Relaxed structures: P63/mmc Mg(0001) on P63/mmc Ta4AlC3(0001)

1 cell of Mg(0001) on 1 of Ta4AlC3(0001), with [2-1-10] along [11-20]; the film is strained by −0.7% and −0.7% in the plane and +0.5% along its normal. The learned potential PET-MAD placed the film on the substrate, for up to three pairs of terminations. DFT then relaxed up to 6 Å on each side of the interface, with the rest of the substrate held and the rest of the film rigid, and the same atoms of each slab alone.

The interface (1 Al, 3 C, 5 Mg and 4 Ta atoms), relaxed in r2SCAN+rVV10:
13
Lattice="3.1185 0 0 -1.5592 2.7007 0 0 0 35.84" pbc="T T F"
Al 1.56 0.896 6.621
Ta 3.115 0.004 8.815
C -0.002 1.801 10.008
Ta 1.558 0.899 11.294
C 1.559 2.7 12.611
Ta -0.012 1.806 13.955
C 1.557 0.9 15.241
Ta -1.557 2.698 16.414
Mg 0.002 1.798 18.863
Mg 1.558 2.7 21.444
Mg -0.006 1.802 24.008
Mg 3.113 0 26.614
Mg -0.006 1.802 29.241

The slab of P63/mmc Ta4AlC3(0001) alone (1 Al, 3 C and 4 Ta atoms), relaxed in r2SCAN+rVV10:
8
Lattice="3.1185 0 0 -1.5592 2.7007 0 0 0 23.04" pbc="T T F"
Al 1.56 0.896 6.616
Ta 3.115 0.004 8.81
C -0.002 1.801 10.003
Ta 1.558 0.899 11.289
C 3.115 0.001 12.605
Ta -0.004 1.802 13.951
C 1.552 0.903 15.244
Ta 3.103 0.008 16.395

The strained slab of P63/mmc Mg(0001) alone (5 Mg atoms), relaxed in r2SCAN+rVV10:
5
Lattice="3.1185 0 0 -1.5592 2.7007 0 0 0 24" pbc="T T F"
Mg 0.004 1.793 6.773
Mg -1.555 2.695 9.399
Mg 0.006 1.792 11.994
Mg -1.552 2.691 14.6
Mg 0.006 1.792 17.227

The interface (1 Al, 3 C, 5 Mg and 4 Ta atoms), relaxed in r2SCAN+rVV10:
13
Lattice="3.1185 0 0 -1.5592 2.7007 0 0 0 35.84" pbc="T T F"
Ta 0.001 0.004 6.686
C 1.562 0.903 7.888
Ta 0.004 1.803 9.17
C -1.557 2.7 10.496
Ta 1.564 0.898 11.822
C 0.001 1.801 13.095
Ta 0.002 0 14.302
Al 1.557 0.902 16.504
Mg 1.558 2.699 18.854
Mg 1.558 0.895 21.438
Mg 3.094 0.006 24.023
Mg 1.536 0.905 26.629
Mg 3.095 0.006 29.256

The slab of P63/mmc Ta4AlC3(0001) alone (1 Al, 3 C and 4 Ta atoms), relaxed in r2SCAN+rVV10:
8
Lattice="3.1185 0 0 -1.5592 2.7007 0 0 0 23.04" pbc="T T F"
Ta 0.001 0.004 6.621
C 1.562 0.903 7.822
Ta 0.004 1.803 9.105
C -1.557 2.7 10.43
Ta 1.564 0.898 11.758
C 0 1.802 13.033
Ta -1.556 2.7 14.24
Al 1.567 0.897 16.479
